Relaxed surfaces of NiCu (R-3m)

Miller indices refer to the conventional cell with roughly a = 2.5 Å, c = 12.2 Å. A slab's termination, or an adsorbate's site, needn't be the most stable one. Unless it was free, the lattice is the bulk crystal's, which may come from another functional.

A (0001) slab (4 Cu and 4 Ni atoms, net moment 0.4 μB), relaxed in r2SCAN with the first 4 atoms held:
8
Lattice="2.4808 0 0 -1.2404 2.1485 0 0 0 28.4231" pbc="T T F"
Cu 0 1.432 5.834
Ni 0 0 7.856
Cu 1.24 0.716 9.901
Ni 0 1.432 11.941
Cu 0 0 13.984
Ni 1.24 0.716 16.021
Cu 0 1.432 18.061
Ni 0 0 20.094

A (0001) slab with F added as an adsorbate (28 Cu, 1 F and 28 Ni atoms, net moment 3.3 μB), relaxed in r2SCAN with the first 28 atoms held:
57
Lattice="-1.2404 6.4454 0 -6.202 2.1485 0 0 0 28.4231" pbc="T T F"
Cu -2.481 1.432 5.834
Cu -6.202 3.581 5.834
Cu -3.721 3.581 5.834
Cu -1.24 3.581 5.834
Cu -4.962 5.729 5.834
Cu -2.481 5.729 5.834
Cu -6.202 7.878 5.834
Ni 0 0 7.856
Ni -3.721 2.148 7.856
Ni -1.24 2.148 7.856
Ni -4.962 4.297 7.856
Ni -2.481 4.297 7.856
Ni -6.202 6.445 7.856
Ni -3.721 6.445 7.856
Cu -1.24 0.716 9.901
Cu -4.962 2.865 9.901
Cu -2.481 2.865 9.901
Cu -6.202 5.013 9.901
Cu -3.721 5.013 9.901
Cu -1.24 5.013 9.901
Cu -4.962 7.162 9.901
Ni -2.481 1.432 11.941
Ni -6.202 3.581 11.941
Ni -3.721 3.581 11.941
Ni -1.24 3.581 11.941
Ni -4.962 5.729 11.941
Ni -2.481 5.729 11.941
Ni -6.202 7.878 11.941
Cu -3.723 2.148 13.981
Cu -1.239 2.147 13.984
Cu -4.961 4.298 13.981
Cu -2.48 4.296 13.981
Cu -6.202 6.445 13.986
Cu -3.72 6.447 13.984
Cu -1.242 6.445 13.984
Ni -1.24 0.716 16.033
Ni -4.967 2.867 16.016
Ni -2.48 2.859 16.016
Ni -6.199 5.011 16.024
Ni -3.716 5.016 16.016
Ni -1.244 5.011 16.024
Ni -4.961 7.165 16.024
Cu -3.721 3.581 18.035
Cu -2.475 1.43 18.085
Cu -6.207 3.576 18.085
Cu -1.242 3.569 18.052
Cu -4.951 5.734 18.052
Cu -2.482 5.736 18.085
Cu -6.212 7.885 18.052
Ni -3.76 2.168 20.074
Ni -4.926 4.321 20.074
Ni -2.478 4.254 20.074
Ni -6.202 6.445 20.05
Ni -1.233 2.217 20.175
Ni -3.785 6.417 20.175
Ni -7.386 8.553 20.175
F -1.24 0.716 21.482

A (0001) slab with F added as an adsorbate (28 Cu, 1 F and 28 Ni atoms, net moment 3.1 μB), relaxed in r2SCAN with the first 28 atoms held:
57
Lattice="-1.2404 6.4454 0 -6.202 2.1485 0 0 0 28.4231" pbc="T T F"
Cu -2.481 1.432 5.834
Cu -6.202 3.581 5.834
Cu -3.721 3.581 5.834
Cu -1.24 3.581 5.834
Cu -4.962 5.729 5.834
Cu -2.481 5.729 5.834
Cu -6.202 7.878 5.834
Ni 0 0 7.856
Ni -3.721 2.148 7.856
Ni -1.24 2.148 7.856
Ni -4.962 4.297 7.856
Ni -2.481 4.297 7.856
Ni -6.202 6.445 7.856
Ni -3.721 6.445 7.856
Cu -1.24 0.716 9.901
Cu -4.962 2.865 9.901
Cu -2.481 2.865 9.901
Cu -6.202 5.013 9.901
Cu -3.721 5.013 9.901
Cu -1.24 5.013 9.901
Cu -4.962 7.162 9.901
Ni -2.481 1.432 11.941
Ni -6.202 3.581 11.941
Ni -3.721 3.581 11.941
Ni -1.24 3.581 11.941
Ni -4.962 5.729 11.941
Ni -2.481 5.729 11.941
Ni -6.202 7.878 11.941
Cu -0.001 0 13.982
Cu -3.721 2.148 13.982
Cu -1.241 2.148 13.982
Cu -4.962 4.297 13.98
Cu -2.48 4.296 13.982
Cu -6.201 6.447 13.982
Cu -3.721 6.446 13.982
Ni -1.244 0.718 16.024
Ni -4.965 2.865 16.016
Ni -2.481 2.86 16.024
Ni -6.2 5.015 16.016
Ni -3.72 5.01 16.016
Ni -1.24 5.013 16.022
Ni -4.958 7.164 16.024
Cu -2.481 1.432 18.1
Cu -6.211 3.585 18.053
Cu -3.72 3.571 18.053
Cu -1.241 3.572 18.054
Cu -4.953 5.735 18.053
Cu -2.488 5.734 18.054
Cu -6.194 7.882 18.054
Ni -4.962 4.297 20.057
Ni -2.484 4.332 20.071
Ni -6.231 6.425 20.071
Ni -7.411 8.579 20.071
Ni -3.774 2.185 20.18
Ni -1.182 2.176 20.18
Ni -3.727 6.382 20.18
F -2.481 1.432 21.505

A (0001) slab (4 Cu and 4 Ni atoms, net moment 0.3 μB), relaxed in r2SCAN with the first 4 atoms held:
8
Lattice="2.4808 0 0 -1.2404 2.1485 0 0 0 28.4231" pbc="T T F"
Cu 1.24 0.716 11.151
Ni 0 1.432 13.191
Cu 0 0 15.232
Ni 1.24 0.716 17.272
Cu 0 1.432 7.084
Ni 0 0 9.106
Cu 0 1.432 19.313
Ni 0 0 21.357

A (01-12) slab (12 Cu and 12 Ni atoms), relaxed in r2SCAN:
24
Lattice="2.4808 0 0 0 8.6499 0 0 0 24.2761" pbc="T T F"
Cu 0 1.409 7.029
Cu 0 5.734 7.029
Ni 1.24 3.554 7.128
Ni 1.24 7.879 7.128
Cu 1.24 0.752 9.087
Ni 0 2.905 9.1
Cu 1.24 5.077 9.087
Ni 0 7.23 9.1
Cu 0 0.031 11.121
Ni 1.24 2.193 11.126
Cu 0 4.356 11.121
Ni 1.24 6.518 11.126
Ni 0 1.477 13.15
Ni 0 5.801 13.15
Cu 1.24 3.638 13.155
Cu 1.24 7.963 13.155
Ni 1.24 0.765 15.176
Cu 0 2.917 15.189
Ni 1.24 5.089 15.176
Cu 0 7.242 15.189
Ni 0 0.115 17.148
Ni 0 4.44 17.148
Cu 1.24 2.261 17.247
Cu 1.24 6.586 17.247

A (02-21) slab (20 Cu and 20 Ni atoms), relaxed in r2SCAN:
40
Lattice="2.4808 0 0 0 16.3862 0 0 0 24.8411" pbc="T T F"
Cu 0 10.216 7.192
Ni 1.24 8.152 7.725
Ni 0 16.25 7.718
Cu 0 6.075 8.12
Cu 1.24 14.183 8.081
Ni 1.24 4.012 8.708
Ni 0 12.161 8.712
Cu 0 1.921 9.046
Cu 1.24 10.104 9.282
Ni 1.24 16.208 9.735
Ni 0 8.01 9.801
Cu 1.24 5.926 10.279
Cu 0 14.104 10.258
Ni 0 3.819 10.773
Ni 1.24 12.017 10.829
Cu 1.24 1.724 11.261
Cu 0 9.914 11.421
Ni 1.24 7.822 11.934
Ni 0 16.009 11.87
Cu 0 5.722 12.421
Cu 1.24 13.915 12.421
Ni 1.24 3.622 12.907
Ni 0 11.822 12.971
Cu 0 1.53 13.42
Cu 1.24 9.72 13.58
Ni 1.24 15.814 14.012
Ni 0 7.625 14.069
Cu 1.24 5.519 14.562
Cu 0 13.726 14.583
Ni 0 3.435 15.04
Ni 1.24 11.623 15.107
Cu 1.24 1.341 15.559
Cu 0 9.523 15.795
Ni 1.24 7.433 16.133
Ni 0 15.67 16.129
Cu 0 5.37 16.721
Cu 1.24 13.648 16.76
Ni 1.24 3.293 17.115
Ni 0 11.581 17.123
Cu 0 1.229 17.649

A (10-14) slab (12 Cu and 12 Ni atoms), relaxed in r2SCAN:
24
Lattice="2.4808 0 0 0 9.9719 0 0 0 22.9323" pbc="T T F"
Ni 1.24 1.272 7.125
Cu 1.24 3.734 7.055
Ni 1.24 6.258 7.125
Cu 1.24 8.72 7.055
Ni 0 2.479 8.814
Cu 0 4.949 8.814
Ni 0 7.465 8.814
Cu 0 9.935 8.814
Cu 1.24 1.212 10.581
Ni 1.24 3.701 10.593
Cu 1.24 6.198 10.581
Ni 1.24 8.686 10.593
Ni 0 4.94 12.339
Ni 0 9.926 12.339
Cu 0 2.443 12.352
Cu 0 7.429 12.352
Ni 1.24 1.175 14.118
Cu 1.24 3.691 14.119
Ni 1.24 6.161 14.118
Cu 1.24 8.677 14.119
Ni 0 2.383 15.807
Ni 0 7.368 15.807
Cu 0 4.906 15.878
Cu 0 9.892 15.878
